Relaxed structures: Cmcm Fe3Al2Si4(010) on Fm-3m PbSe(110)

3 cells of Fe3Al2Si4(010) on 4 of PbSe(110), with [100] along [1-1-1]; the film is strained by +0.7% and −2.0% in the plane and +0.9% along its normal. The learned potential PET-MAD placed the film on the substrate, for up to three pairs of terminations. DFT then relaxed up to 6 Å on each side of the interface, with the rest of the substrate held and the rest of the film rigid, and the same atoms of each slab alone.

The interface (24 Al, 36 Fe, 44 Pb, 44 Se and 48 Si atoms), relaxed in r2SCAN+rVV10:
196
Lattice="8.6904 6.145 0 -8.6904 6.145 0 0 0 50.4" pbc="T T F"
Se -0.003 2.986 7.343
Se -4.348 9.132 7.343
Se -0.003 9.132 7.343
Se 4.342 9.132 7.343
Pb 0.002 0.197 7.38
Pb -4.343 6.342 7.38
Pb 0.002 6.342 7.38
Pb 4.347 6.342 7.38
Pb -2.175 3.083 9.286
Pb 2.17 3.083 9.286
Se -6.516 6.138 9.31
Se -2.171 6.138 9.31
Se 2.174 6.138 9.31
Se 6.519 6.138 9.31
Pb -2.175 9.228 9.286
Pb 2.17 9.228 9.286
Pb 0.001 0.026 11.694
Se 0.002 3.039 11.695
Pb -4.344 6.171 11.694
Pb 0.001 6.171 11.694
Pb 4.347 6.171 11.694
Se -4.343 9.184 11.695
Se 0.002 9.184 11.695
Se 4.347 9.184 11.695
Pb -2.173 3.072 13.776
Pb 2.173 3.072 13.776
Se -6.518 6.145 13.776
Se -2.173 6.145 13.776
Se 2.173 6.145 13.776
Se 6.518 6.145 13.776
Pb -2.173 9.217 13.776
Pb 2.173 9.217 13.776
Pb 0 0 15.949
Se -4.345 3.072 15.949
Se 0 3.072 15.949
Se 4.345 3.072 15.949
Pb -4.345 6.145 15.949
Pb 0 6.145 15.949
Pb 4.345 6.145 15.949
Se 0 9.217 15.949
Pb -2.173 3.072 18.121
Pb 2.173 3.072 18.121
Se -6.518 6.145 18.121
Se -2.173 6.145 18.121
Se 2.173 6.145 18.121
Se 6.518 6.145 18.121
Pb -2.173 9.217 18.121
Pb 2.173 9.217 18.121
Pb 0 0 20.294
Se -4.345 3.072 20.294
Se 0 3.072 20.294
Se 4.345 3.072 20.294
Pb -4.345 6.145 20.294
Pb 0 6.145 20.294
Pb 4.345 6.145 20.294
Se 0 9.217 20.294
Pb -2.173 3.072 22.467
Pb 2.173 3.072 22.467
Se -6.518 6.145 22.467
Se -2.173 6.145 22.467
Se 2.173 6.145 22.467
Se 6.518 6.145 22.467
Pb -2.173 9.217 22.467
Pb 2.173 9.217 22.467
Pb 4.396 6.128 24.622
Pb -0.029 6.184 24.62
Se 0.191 3.107 24.698
Pb -4.432 6.119 24.701
Pb -8.599 6.2 24.717
Se -4.229 9.22 24.705
Se -0.087 9.244 24.716
Se 4.201 9.209 24.686
Pb -2.154 3.102 26.608
Se -6.513 6.159 26.743
Se -2.168 6.181 26.701
Se 6.529 6.155 26.7
Pb -2.165 9.257 26.748
Se 2.158 6.152 26.885
Pb 2.094 9.373 26.944
Pb 2.3 2.97 26.961
Se -0.024 2.76 28.682
Se -4.254 3.497 28.679
Pb -0.14 5.838 28.674
Pb 4.523 6.605 28.737
Se 4.203 3.558 29.683
Se 0.331 8.822 29.677
Pb -8.065 5.759 30.118
Pb -4.696 6.653 30.104
Al 0.162 3.028 31.034
Al -4.257 3.241 31.039
Al 2.997 5.077 31.09
Al 6.105 7.149 31.147
Al 1.563 7.326 31.085
Al -1.511 5.265 31.171
Fe 4.405 3.121 32.178
Fe 0.172 9.293 32.18
Fe 1.543 1.104 32.332
Fe -2.051 3.138 32.334
Fe -5.645 5.171 32.331
Fe 0.815 5.194 32.26
Fe 7.393 5.279 32.269
Fe -2.816 7.13 32.273
Fe 3.76 7.217 32.254
Si -0.675 1.294 32.648
Si 2.13 3.271 32.593
Si 5.1 5.316 32.553
Si -0.524 7.101 32.562
Si 2.451 9.145 32.58
Si -3.432 4.974 32.656
Si -2.056 9.278 32.843
Si -4.977 7.262 33.169
Si 0.871 11.298 33.16
Si -0.597 4.161 33.642
Si 2.29 6.208 33.605
Si 5.18 8.251 33.631
Si 3.84 4.019 34.223
Si 0.747 8.398 34.222
Si 0.951 1.977 34.329
Si -5.06 4.293 34.327
Si 6.725 6.079 34.262
Si -2.143 6.337 34.267
Fe -1.333 2.114 34.734
Fe -2.775 4.153 34.738
Fe 1.57 4.178 34.697
Fe 0.126 6.218 34.683
Fe 4.458 6.199 34.679
Fe 3.013 8.239 34.694
Fe -3.459 8.298 34.661
Fe -0.647 10.264 34.655
Fe -6.399 6.208 34.764
Al 0.021 0.17 35.795
Al 2.959 2.246 35.792
Al 5.816 4.288 35.782
Al -4.128 6.101 35.797
Al -1.229 8.13 35.782
Al 1.626 10.171 35.793
Si -0.601 4.16 35.974
Si 2.293 6.208 35.959
Si 5.186 8.258 35.97
Si -6.396 6.209 37.083
Si -3.5 8.257 37.083
Si -0.603 10.305 37.083
Al -1.238 1.969 37.21
Al 1.659 4.017 37.21
Al -2.866 4.304 37.21
Al 4.556 6.065 37.21
Al 0.031 6.352 37.21
Al 2.927 8.4 37.21
Fe -0.602 4.161 38.281
Fe -8.569 6.208 38.327
Fe -4.225 6.213 38.329
Fe 2.294 6.209 38.281
Fe -5.672 8.257 38.327
Fe -1.328 8.262 38.329
Fe 5.191 8.258 38.281
Fe -2.775 10.305 38.327
Fe 1.568 10.31 38.329
Si 0.757 2.232 38.715
Si -4.86 4.041 38.718
Si 3.654 4.28 38.715
Si -1.963 6.09 38.718
Si 6.551 6.328 38.715
Si 0.933 8.138 38.718
Si -6.4 6.211 39.434
Si -3.503 8.26 39.434
Si -0.606 10.308 39.434
Si -2.055 3.14 39.645
Si 0.842 5.189 39.645
Si 3.739 7.237 39.645
Si -0.508 0.949 40.418
Si 2.388 2.997 40.418
Si 5.285 5.046 40.418
Si -3.598 5.325 40.42
Si -0.701 7.373 40.42
Si 2.196 9.422 40.42
Fe -4.213 3.125 40.73
Fe 0.106 3.149 40.725
Fe -1.316 5.174 40.73
Fe 3.003 5.198 40.725
Fe 1.581 7.222 40.73
Fe 5.9 7.246 40.725
Fe -4.95 7.235 40.765
Fe -2.053 9.283 40.765
Fe 0.844 11.331 40.765
Al 1.442 1.262 42.002
Si -2.04 3.125 41.966
Al 4.339 3.31 42.002
Al -5.546 5.006 42.009
Si 0.857 5.173 41.966
Al 7.236 5.358 42.002
Al -2.65 7.054 42.009
Si 3.754 7.222 41.966
Al 0.247 9.102 42.009
Si -4.947 7.233 43.141
Si -2.05 9.281 43.141
Si 0.847 11.329 43.141

The strained slab of Cmcm Fe3Al2Si4(010) alone (24 Al, 36 Fe and 48 Si atoms), relaxed in r2SCAN+rVV10:
108
Lattice="8.6904 6.145 0 -8.6904 6.145 0 0 0 25.6" pbc="T T F"
Al 0.221 3.047 6.773
Al -4.27 3.254 6.773
Al 3.118 5.095 6.773
Al -1.373 5.302 6.773
Al 6.015 7.144 6.773
Al 1.523 7.351 6.773
Fe 1.555 1.16 7.87
Fe -2.025 3.151 7.858
Fe 4.452 3.209 7.87
Fe -5.604 5.141 7.87
Fe 0.872 5.199 7.858
Fe 7.348 5.257 7.87
Fe -2.707 7.189 7.87
Fe 3.769 7.247 7.858
Fe 0.189 9.237 7.87
Si -0.669 1.232 8.204
Si 2.228 3.281 8.204
Si -3.381 5.069 8.204
Si 5.125 5.329 8.204
Si -0.484 7.117 8.204
Si 2.413 9.165 8.204
Si -4.921 7.247 8.65
Si -2.025 9.296 8.65
Si 0.872 11.344 8.65
Si -0.576 4.175 9.237
Si 2.321 6.223 9.237
Si 5.217 8.271 9.237
Si 0.977 1.976 9.88
Si 3.874 4.025 9.88
Si -5.026 4.324 9.88
Si 6.771 6.073 9.88
Si -2.13 6.372 9.88
Si 0.767 8.421 9.88
Fe -1.305 2.13 10.306
Fe -2.745 4.17 10.306
Fe 1.592 4.179 10.306
Fe -6.37 6.223 10.34
Fe 0.152 6.219 10.306
Fe 4.489 6.227 10.306
Fe -3.473 8.271 10.34
Fe 3.049 8.267 10.306
Fe -0.576 10.319 10.34
Al 0.062 0.2 11.404
Al 2.959 2.248 11.404
Al 5.856 4.297 11.404
Al -4.111 6.1 11.405
Al -1.214 8.149 11.405
Al 1.683 10.197 11.405
Si -0.576 4.174 11.577
Si 2.321 6.222 11.577
Si 5.217 8.271 11.577
Si -6.37 6.222 12.695
Si -3.473 8.27 12.695
Si -0.576 10.319 12.695
Al -1.211 1.982 12.822
Al 1.686 4.03 12.822
Al -2.839 4.317 12.822
Al 4.583 6.078 12.822
Al 0.058 6.365 12.822
Al 2.954 8.414 12.822
Fe -0.576 4.174 13.893
Fe -8.542 6.221 13.939
Fe -4.198 6.227 13.941
Fe 2.321 6.223 13.893
Fe -5.645 8.27 13.939
Fe -1.302 8.275 13.941
Fe 5.218 8.271 13.893
Fe -2.748 10.318 13.939
Fe 1.595 10.323 13.941
Si 0.784 2.245 14.327
Si -4.833 4.054 14.33
Si 3.681 4.293 14.327
Si -1.936 6.103 14.33
Si 6.578 6.342 14.327
Si 0.96 8.151 14.33
Si -6.373 6.224 15.046
Si -3.476 8.273 15.046
Si -0.579 10.321 15.046
Si -2.028 3.154 15.256
Si 0.869 5.202 15.256
Si 3.766 7.25 15.256
Si -0.481 0.962 16.029
Si 2.415 3.011 16.029
Si 5.312 5.059 16.029
Si -3.571 5.338 16.032
Si -0.674 7.387 16.032
Si 2.223 9.435 16.032
Fe -4.186 3.139 16.342
Fe 0.133 3.163 16.337
Fe -1.289 5.187 16.342
Fe 3.03 5.211 16.337
Fe 1.608 7.235 16.342
Fe 5.927 7.259 16.337
Fe -4.923 7.248 16.377
Fe -2.026 9.296 16.377
Fe 0.871 11.345 16.377
Al 1.469 1.275 17.614
Si -2.013 3.138 17.578
Al 4.366 3.323 17.614
Al -5.519 5.019 17.621
Si 0.884 5.187 17.578
Al 7.263 5.372 17.614
Al -2.623 7.067 17.621
Si 3.781 7.235 17.578
Al 0.274 9.116 17.621
Si -4.92 7.246 18.753
Si -2.023 9.294 18.753
Si 0.874 11.343 18.753

The interface (24 Al, 36 Fe, 44 Pb, 44 Se and 48 Si atoms), relaxed in r2SCAN+rVV10:
196
Lattice="8.6904 6.145 0 -8.6904 6.145 0 0 0 48" pbc="T T F"
Se -0.003 2.986 6.527
Se -4.348 9.132 6.527
Se -0.003 9.132 6.527
Se 4.342 9.132 6.527
Pb 0.002 0.197 6.564
Pb -4.343 6.342 6.564
Pb 0.002 6.342 6.564
Pb 4.347 6.342 6.564
Pb -2.175 3.083 8.47
Pb 2.17 3.083 8.47
Se -6.516 6.138 8.495
Se -2.171 6.138 8.495
Se 2.174 6.138 8.495
Se 6.519 6.138 8.495
Pb -2.175 9.228 8.47
Pb 2.17 9.228 8.47
Pb 0.001 0.026 10.878
Se 0.002 3.039 10.879
Pb -4.344 6.171 10.878
Pb 0.001 6.171 10.878
Pb 4.347 6.171 10.878
Se -4.343 9.184 10.879
Se 0.002 9.184 10.879
Se 4.347 9.184 10.879
Pb -2.173 3.072 12.96
Pb 2.173 3.072 12.96
Se -6.518 6.145 12.96
Se -2.173 6.145 12.96
Se 2.173 6.145 12.96
Se 6.518 6.145 12.96
Pb -2.173 9.217 12.96
Pb 2.173 9.217 12.96
Pb 0 0 15.133
Se -4.345 3.072 15.133
Se 0 3.072 15.133
Se 4.345 3.072 15.133
Pb -4.345 6.145 15.133
Pb 0 6.145 15.133
Pb 4.345 6.145 15.133
Se 0 9.217 15.133
Pb -2.173 3.072 17.305
Pb 2.173 3.072 17.305
Se -6.518 6.145 17.305
Se -2.173 6.145 17.305
Se 2.173 6.145 17.305
Se 6.518 6.145 17.305
Pb -2.173 9.217 17.305
Pb 2.173 9.217 17.305
Pb 0 0 19.478
Se -4.345 3.072 19.478
Se 0 3.072 19.478
Se 4.345 3.072 19.478
Pb -4.345 6.145 19.478
Pb 0 6.145 19.478
Pb 4.345 6.145 19.478
Se 0 9.217 19.478
Pb -2.173 3.072 21.651
Pb 2.173 3.072 21.651
Se -6.518 6.145 21.651
Se -2.173 6.145 21.651
Se 2.173 6.145 21.651
Se 6.518 6.145 21.651
Pb -2.173 9.217 21.651
Pb 2.173 9.217 21.651
Se 4.358 3.085 23.772
Pb -8.576 6.141 23.84
Pb 4.332 6.132 23.798
Pb -4.328 6.182 23.845
Se -0.043 9.216 23.792
Se -4.283 3.062 23.895
Pb 0.014 6.144 23.903
Se 0.008 3.067 23.998
Pb -2.162 3.16 25.929
Se -6.46 6.117 25.942
Se -2.254 6.152 25.886
Se 6.523 6.176 25.95
Pb 2.084 9.239 25.92
Pb -2.206 9.269 26.002
Pb 2.312 3.014 26.123
Se 2.186 6.109 26.072
Pb 0.018 0.093 27.99
Pb 0.026 6.315 27.974
Se -0.053 9.295 28.151
Se 0.329 2.99 28.285
Se 3.834 8.893 28.25
Pb 4.977 6.3 28.44
Se -4.101 9.183 28.371
Pb -3.552 5.373 28.974
Al 1.182 2.362 30.494
Si -2.03 3.784 30.536
Al 4.122 4.221 30.542
Al 7.037 6.28 30.539
Al -2.99 8.197 30.464
Si 3.288 8.615 30.533
Al -0.076 10.067 30.479
Si 0.903 5.876 30.551
Al -5.856 6.214 30.591
Fe -8.092 6.234 31.692
Fe 2.865 6.311 31.743
Fe -4.435 4.229 31.788
Fe -1.63 6.226 31.768
Fe 1.32 8.246 31.792
Fe 5.553 8.234 31.778
Fe -5.279 8.296 31.824
Fe -2.311 10.292 31.797
Fe -0.162 4.216 31.864
Si 1.942 10.453 32.01
Si -0.793 1.994 32.061
Si 2.126 4.088 32.076
Si 5.084 6.01 32.074
Si -3.884 6.455 32.101
Si -0.989 8.402 32.058
Si 0.543 6.277 32.844
Si -2.326 4.197 32.852
Si 3.462 8.31 32.912
Si -6.698 7.26 33.144
Si -3.773 9.296 33.123
Si -0.85 11.345 33.091
Si 0.49 3.275 33.806
Si -5.13 5.088 33.778
Si 3.383 5.363 33.78
Si -2.222 7.122 33.791
Si 6.263 7.392 33.779
Si 0.678 9.165 33.765
Fe -0.157 1.091 34.196
Fe 2.749 3.18 34.223
Fe 5.662 5.196 34.221
Fe -4.505 7.274 34.229
Fe -1.589 9.302 34.209
Fe 1.294 11.352 34.185
Fe -3.755 3.178 34.267
Fe -0.873 5.217 34.276
Fe 2.012 7.243 34.276
Al -1.502 3.024 35.336
Al 1.402 5.071 35.335
Al -3.145 5.353 35.34
Al 4.29 7.128 35.342
Al -0.247 7.402 35.343
Al 2.649 9.445 35.328
Si -6.663 7.262 35.487
Si -3.77 9.314 35.484
Si -0.879 11.352 35.471
Si -3.772 3.163 36.601
Si -0.875 5.212 36.601
Si 2.022 7.26 36.601
Al -0.244 1.25 36.735
Al 2.653 3.299 36.735
Al 5.549 5.347 36.735
Al -4.4 7.128 36.733
Al -1.503 9.176 36.733
Al 1.394 11.224 36.733
Fe -6.666 7.261 37.821
Fe -3.769 9.309 37.821
Fe -0.872 11.357 37.821
Fe -1.596 3.16 37.87
Fe -3.046 5.218 37.867
Fe 1.3 5.209 37.87
Fe -0.149 7.266 37.867
Fe 4.197 7.257 37.87
Fe 2.748 9.315 37.867
Si -5.307 5.341 38.248
Si -2.41 7.389 38.248
Si 0.486 9.438 38.248
Si 0.666 3.034 38.251
Si 3.563 5.082 38.251
Si 6.46 7.13 38.251
Si -3.77 3.165 38.927
Si -0.873 5.214 38.927
Si 2.024 7.262 38.927
Si -8.118 6.238 39.193
Si -5.221 8.287 39.193
Si -2.324 10.335 39.193
Si -0.962 2.267 39.965
Si 1.935 4.315 39.965
Si -3.681 6.112 39.963
Si 4.831 6.364 39.965
Si -0.784 8.16 39.963
Si 2.113 10.208 39.963
Fe 1.303 2.135 40.277
Fe -2.32 4.19 40.305
Fe 4.2 4.183 40.277
Fe -5.949 6.24 40.271
Fe 0.577 6.239 40.305
Fe 7.096 6.232 40.277
Fe -3.053 8.289 40.271
Fe 3.474 8.287 40.305
Fe -0.156 10.337 40.271
Al -0.084 4.095 41.38
Al -4.562 4.283 41.378
Al 2.813 6.143 41.38
Al -1.665 6.331 41.378
Al 5.709 8.191 41.38
Al 1.232 8.379 41.378
Si -8.104 6.227 41.517
Si -5.207 8.275 41.517
Si -2.31 10.324 41.517

The strained slab of Cmcm Fe3Al2Si4(010) alone (24 Al, 36 Fe and 48 Si atoms), relaxed in r2SCAN+rVV10:
108
Lattice="8.6904 6.145 0 -8.6904 6.145 0 0 0 24" pbc="T T F"
Si -2.146 3.876 6.481
Si 0.821 5.97 6.477
Si 3.288 8.561 6.511
Al 4.153 4.275 6.626
Al -5.86 6.14 6.64
Al 7.036 6.311 6.623
Al -2.967 8.178 6.596
Al -0.065 10.216 6.644
Al 1.234 2.239 6.677
Fe -4.448 4.211 7.721
Fe -0.147 4.192 7.713
Fe -8.108 6.233 7.653
Fe -1.598 6.229 7.716
Fe 2.823 6.298 7.714
Fe 5.571 8.242 7.714
Fe -5.223 8.3 7.66
Fe 1.281 8.259 7.723
Fe -2.308 10.326 7.668
Si -0.826 2.022 8.022
Si 2.124 4.114 8.021
Si -3.848 6.388 8.032
Si -0.975 8.398 8.029
Si 1.963 10.434 8.026
Si 5.05 6.063 8.055
Si -2.326 4.211 8.815
Si 0.559 6.258 8.809
Si 3.473 8.293 8.866
Si -6.665 7.266 9.047
Si -3.761 9.305 9.039
Si -0.863 11.353 9.045
Si 0.491 3.293 9.727
Si -5.112 5.085 9.738
Si 3.382 5.361 9.744
Si -2.214 7.114 9.738
Si 6.268 7.399 9.745
Si 0.671 9.171 9.736
Fe -0.145 1.105 10.122
Fe 2.762 3.17 10.125
Fe -4.497 7.277 10.134
Fe -1.599 9.312 10.138
Fe 1.303 11.362 10.124
Fe -3.752 3.176 10.211
Fe -0.863 5.206 10.208
Fe 5.662 5.196 10.152
Fe 2.014 7.253 10.21
Al -1.492 3.034 11.276
Al 1.396 5.076 11.276
Al -3.13 5.346 11.287
Al 4.289 7.137 11.29
Al -0.24 7.391 11.286
Al 2.66 9.442 11.274
Si -6.66 7.263 11.411
Si -3.765 9.31 11.412
Si -0.87 11.361 11.413
Si -3.766 3.165 12.535
Si -0.869 5.213 12.535
Si 2.028 7.261 12.535
Al -0.238 1.251 12.669
Al 2.659 3.3 12.669
Al 5.555 5.348 12.669
Al -4.394 7.129 12.667
Al -1.497 9.177 12.667
Al 1.4 11.225 12.667
Fe -1.59 3.162 13.805
Fe -3.039 5.219 13.802
Fe 1.306 5.21 13.805
Fe -6.66 7.262 13.755
Fe -0.143 7.268 13.802
Fe 4.203 7.258 13.805
Fe -3.763 9.31 13.755
Fe 2.754 9.316 13.802
Fe -0.866 11.358 13.755
Si 0.672 3.035 14.185
Si 3.569 5.083 14.185
Si -5.301 5.342 14.182
Si 6.466 7.132 14.185
Si -2.404 7.391 14.182
Si 0.492 9.439 14.182
Si -3.764 3.166 14.862
Si -0.867 5.215 14.862
Si 2.03 7.263 14.862
Si -8.112 6.239 15.127
Si -5.215 8.288 15.127
Si -2.318 10.336 15.127
Si -0.956 2.268 15.899
Si 1.941 4.316 15.899
Si -3.675 6.113 15.898
Si 4.837 6.365 15.899
Si -0.778 8.161 15.898
Si 2.119 10.209 15.898
Fe 1.309 2.136 16.212
Fe -2.314 4.191 16.24
Fe 4.206 4.184 16.212
Fe -5.943 6.242 16.205
Fe 0.583 6.24 16.24
Fe 7.103 6.233 16.212
Fe -3.047 8.29 16.205
Fe 3.48 8.288 16.24
Fe -0.15 10.338 16.205
Al -0.078 4.096 17.315
Al -4.556 4.284 17.313
Al 2.819 6.144 17.315
Al -1.659 6.332 17.313
Al 5.715 8.192 17.315
Al 1.238 8.38 17.313
Si -8.098 6.228 17.452
Si -5.201 8.276 17.452
Si -2.304 10.325 17.452

The interface (24 Al, 36 Fe, 44 Pb, 44 Se and 48 Si atoms), relaxed in r2SCAN+rVV10:
196
Lattice="8.6904 6.145 0 -8.6904 6.145 0 0 0 50.4" pbc="T T F"
Se -0.003 2.986 7.617
Se -4.348 9.132 7.617
Se -0.003 9.132 7.617
Se 4.342 9.132 7.617
Pb 0.002 0.197 7.654
Pb -4.343 6.342 7.654
Pb 0.002 6.342 7.654
Pb 4.347 6.342 7.654
Pb -2.175 3.083 9.56
Pb 2.17 3.083 9.56
Se -6.516 6.138 9.584
Se -2.171 6.138 9.584
Se 2.174 6.138 9.584
Se 6.519 6.138 9.584
Pb -2.175 9.228 9.56
Pb 2.17 9.228 9.56
Pb 0.001 0.026 11.968
Se 0.002 3.039 11.969
Pb -4.344 6.171 11.968
Pb 0.001 6.171 11.968
Pb 4.347 6.171 11.968
Se -4.343 9.184 11.969
Se 0.002 9.184 11.969
Se 4.347 9.184 11.969
Pb -2.173 3.072 14.05
Pb 2.173 3.072 14.05
Se -6.518 6.145 14.05
Se -2.173 6.145 14.05
Se 2.173 6.145 14.05
Se 6.518 6.145 14.05
Pb -2.173 9.217 14.05
Pb 2.173 9.217 14.05
Pb 0 0 16.223
Se -4.345 3.072 16.223
Se 0 3.072 16.223
Se 4.345 3.072 16.223
Pb -4.345 6.145 16.223
Pb 0 6.145 16.223
Pb 4.345 6.145 16.223
Se 0 9.217 16.223
Pb -2.173 3.072 18.395
Pb 2.173 3.072 18.395
Se -6.518 6.145 18.395
Se -2.173 6.145 18.395
Se 2.173 6.145 18.395
Se 6.518 6.145 18.395
Pb -2.173 9.217 18.395
Pb 2.173 9.217 18.395
Pb 0 0 20.568
Se -4.345 3.072 20.568
Se 0 3.072 20.568
Se 4.345 3.072 20.568
Pb -4.345 6.145 20.568
Pb 0 6.145 20.568
Pb 4.345 6.145 20.568
Se 0 9.217 20.568
Pb -2.173 3.072 22.74
Pb 2.173 3.072 22.74
Se -6.518 6.145 22.74
Se -2.173 6.145 22.74
Se 2.173 6.145 22.74
Se 6.518 6.145 22.74
Pb -2.173 9.217 22.74
Pb 2.173 9.217 22.74
Se 0.021 3.062 24.994
Se 4.33 3.061 24.967
Pb -4.426 6.149 24.953
Pb 0.066 6.147 24.952
Pb 4.379 6.144 25.025
Pb 8.649 6.161 25.039
Se 0.031 9.2 25.118
Se 4.286 9.208 25.104
Se -2.185 6.103 26.897
Pb -2.14 3.062 27.009
Se -6.607 6.074 27.034
Se 2.252 6.119 27.002
Pb -2.235 9.337 27.02
Se 6.523 6.129 27.147
Pb 2.191 3.182 27.158
Pb 2.149 9.312 27.152
Pb -0.058 5.81 29.071
Pb -4.298 6.734 29.061
Se 0.16 2.877 29.545
Se 4.168 3.532 29.567
Se -0.473 9.244 29.626
Se -3.828 3.304 29.67
Pb 8.568 6.091 29.893
Pb 4.405 6.456 29.968
Si -5.414 4.602 30.86
Si -2.179 6.306 30.9
Si 1.062 7.935 30.863
Si 0.307 2.812 31.901
Si 4.02 3.595 31.904
Al -2.774 4.023 31.928
Si 6.516 6.272 31.932
Al -1.587 8.551 31.91
Al 0.043 6.082 32.123
Al -4.419 6.481 32.112
Al 3.07 8.264 32.095
Al 1.246 10.447 32.071
Fe -0.021 0.116 33.189
Fe 2.883 2.16 33.249
Fe -5.051 4.24 33.22
Fe 1.442 4.246 33.249
Fe 4.347 6.286 33.185
Fe 0.692 8.319 33.222
Fe -1.454 2.169 33.253
Fe 5.783 4.232 33.254
Fe -2.192 6.263 33.315
Si -6.44 6.125 33.572
Si 2.073 6.424 33.573
Si 5 8.481 33.594
Si -0.669 10.213 33.597
Si -0.853 4.351 33.655
Si -3.508 8.194 33.655
Si 0.736 2.147 34.241
Si 3.591 4.256 34.241
Si 6.508 6.274 34.312
Si -3.626 5.234 34.61
Si -0.742 7.311 34.599
Si 2.163 9.351 34.573
Si 3.717 7.158 35.25
Si -2.087 3.054 35.306
Si 0.818 5.124 35.279
Si -5.182 7.425 35.278
Si -2.276 9.493 35.306
Si 0.609 11.536 35.253
Fe -0.721 1.154 35.708
Fe -4.365 3.204 35.679
Fe 2.163 3.202 35.714
Fe -5.805 5.23 35.668
Fe 5.047 5.249 35.706
Fe -1.464 5.251 35.709
Fe -2.898 7.297 35.709
Fe 1.439 7.319 35.666
Fe 0.001 9.343 35.679
Al -0.098 3.349 36.821
Al 2.792 5.393 36.818
Al -7.156 7.155 36.819
Al 5.676 7.427 36.824
Al -4.265 9.199 36.821
Al -1.351 11.265 36.824
Si -3.63 5.249 36.971
Si -0.733 7.298 36.971
Si 2.163 9.346 36.971
Si -0.734 1.153 38.056
Si 2.162 3.201 38.056
Si 5.059 5.249 38.056
Al -4.27 3.085 38.223
Al -1.373 5.133 38.223
Al -5.888 5.369 38.226
Al 1.523 7.181 38.223
Al -2.991 7.418 38.226
Al -0.094 9.466 38.226
Fe 1.443 1.147 39.321
Fe -0.01 3.209 39.319
Fe 4.34 3.195 39.321
Fe -3.63 5.25 39.301
Fe 7.237 5.244 39.321
Fe 2.887 5.258 39.319
Fe -0.733 7.298 39.301
Fe 5.784 7.306 39.319
Fe 2.163 9.347 39.301
Si -2.28 3.346 39.725
Si 0.616 5.394 39.725
Si -4.975 7.152 39.731
Si 3.513 7.443 39.725
Si -2.078 9.2 39.731
Si 0.819 11.249 39.731
Si -0.73 1.153 40.371
Si 2.167 3.202 40.371
Si 5.063 5.25 40.371
Si -5.079 4.226 40.946
Si -2.182 6.274 40.946
Si 0.714 8.323 40.946
Si -0.643 4.104 41.415
Si 2.254 6.152 41.415
Si -6.615 6.4 41.422
Si 5.15 8.2 41.415
Si -3.718 8.448 41.422
Si -0.821 10.497 41.422
Fe 0.718 2.181 41.737
Fe -2.87 4.176 41.737
Fe 3.615 4.229 41.737
Fe 0.026 6.225 41.737
Fe -4.388 6.321 41.742
Fe 6.511 6.278 41.737
Fe 2.923 8.273 41.737
Fe -1.491 8.37 41.742
Fe 1.406 10.418 41.742
Al 0.046 0.051 42.808
Al 2.943 2.099 42.808
Al -1.515 2.262 42.804
Al 5.84 4.147 42.808
Al 1.382 4.311 42.804
Al 4.279 6.359 42.804

The strained slab of Cmcm Fe3Al2Si4(010) alone (24 Al, 36 Fe and 48 Si atoms), relaxed in r2SCAN+rVV10:
108
Lattice="8.6904 6.145 0 -8.6904 6.145 0 0 0 25.6" pbc="T T F"
Si -5.067 4.209 6.696
Si -2.186 6.279 6.739
Si 0.667 8.318 6.724
Al -2.826 4.05 7.942
Al 0.102 6.125 7.933
Al -4.49 6.384 7.914
Al 2.988 8.162 7.898
Al 1.359 10.511 7.912
Si 0.492 2.479 8.008
Si 3.849 3.741 7.956
Si 6.874 5.865 7.95
Al -1.565 8.46 7.99
Fe 0.1 0.215 9.203
Fe -1.503 2.14 9.209
Fe 2.748 2.088 9.201
Fe 5.776 4.214 9.208
Fe 1.472 4.253 9.205
Fe -2.199 6.261 9.227
Fe 4.306 6.271 9.208
Fe 0.698 8.344 9.242
Fe -5.08 4.197 9.257
Si -0.831 4.343 9.518
Si 2.048 6.452 9.53
Si -3.592 8.158 9.528
Si 4.922 8.451 9.531
Si -0.615 10.271 9.531
Si -6.38 6.04 9.569
Si 3.591 4.244 10.264
Si 6.471 6.286 10.254
Si 0.681 2.203 10.367
Si -0.749 7.297 10.545
Si -3.633 5.228 10.553
Si 2.155 9.338 10.56
Si -2.104 3.051 11.225
Si 0.809 5.115 11.224
Si 3.702 7.142 11.23
Si -5.204 7.427 11.239
Si -2.278 9.458 11.219
Si 0.614 11.541 11.243
Fe -1.465 5.241 11.63
Fe -2.926 7.28 11.63
Fe 1.422 7.305 11.646
Fe -0.017 9.351 11.638
Fe -0.773 1.127 11.693
Fe -4.369 3.186 11.654
Fe 2.177 3.214 11.694
Fe -5.798 5.225 11.671
Fe 5.058 5.23 11.688
Al -0.125 3.343 12.778
Al 2.776 5.393 12.791
Al -7.164 7.151 12.797
Al 5.663 7.436 12.791
Al -4.252 9.19 12.781
Al -1.367 11.229 12.782
Si -3.641 5.24 12.934
Si -0.744 7.289 12.934
Si 2.153 9.337 12.934
Si -0.745 1.144 14.019
Si 2.152 3.192 14.019
Si 5.049 5.24 14.019
Al -4.28 3.076 14.187
Al -1.384 5.124 14.187
Al -5.898 5.361 14.189
Al 1.513 7.173 14.187
Al -3.001 7.409 14.189
Al -0.104 9.457 14.189
Fe 1.433 1.138 15.285
Fe -0.02 3.201 15.282
Fe 4.329 3.187 15.285
Fe -3.641 5.241 15.265
Fe 2.876 5.249 15.282
Fe 7.226 5.235 15.285
Fe -0.744 7.289 15.265
Fe 5.773 7.297 15.282
Fe 2.153 9.338 15.265
Si -2.291 3.337 15.689
Si 0.606 5.385 15.689
Si -4.985 7.143 15.694
Si 3.503 7.434 15.689
Si -2.088 9.192 15.694
Si 0.808 11.24 15.694
Si -0.741 1.145 16.335
Si 2.156 3.193 16.335
Si 5.053 5.241 16.335
Si -5.09 4.217 16.909
Si -2.193 6.266 16.909
Si 0.704 8.314 16.909
Si -0.654 4.095 17.378
Si 2.243 6.143 17.378
Si -6.625 6.391 17.385
Si 5.14 8.191 17.378
Si -3.729 8.44 17.385
Si -0.832 10.488 17.385
Fe 0.707 2.172 17.701
Fe -2.881 4.168 17.7
Fe 3.604 4.22 17.701
Fe 0.016 6.216 17.7
Fe -4.398 6.312 17.706
Fe 6.501 6.269 17.701
Fe 2.913 8.264 17.7
Fe -1.501 8.361 17.706
Fe 1.395 10.409 17.706
Al 0.036 0.042 18.771
Al 2.933 2.09 18.771
Al -1.525 2.253 18.768
Al 5.83 4.139 18.771
Al 1.372 4.302 18.768
Al 4.269 6.35 18.768
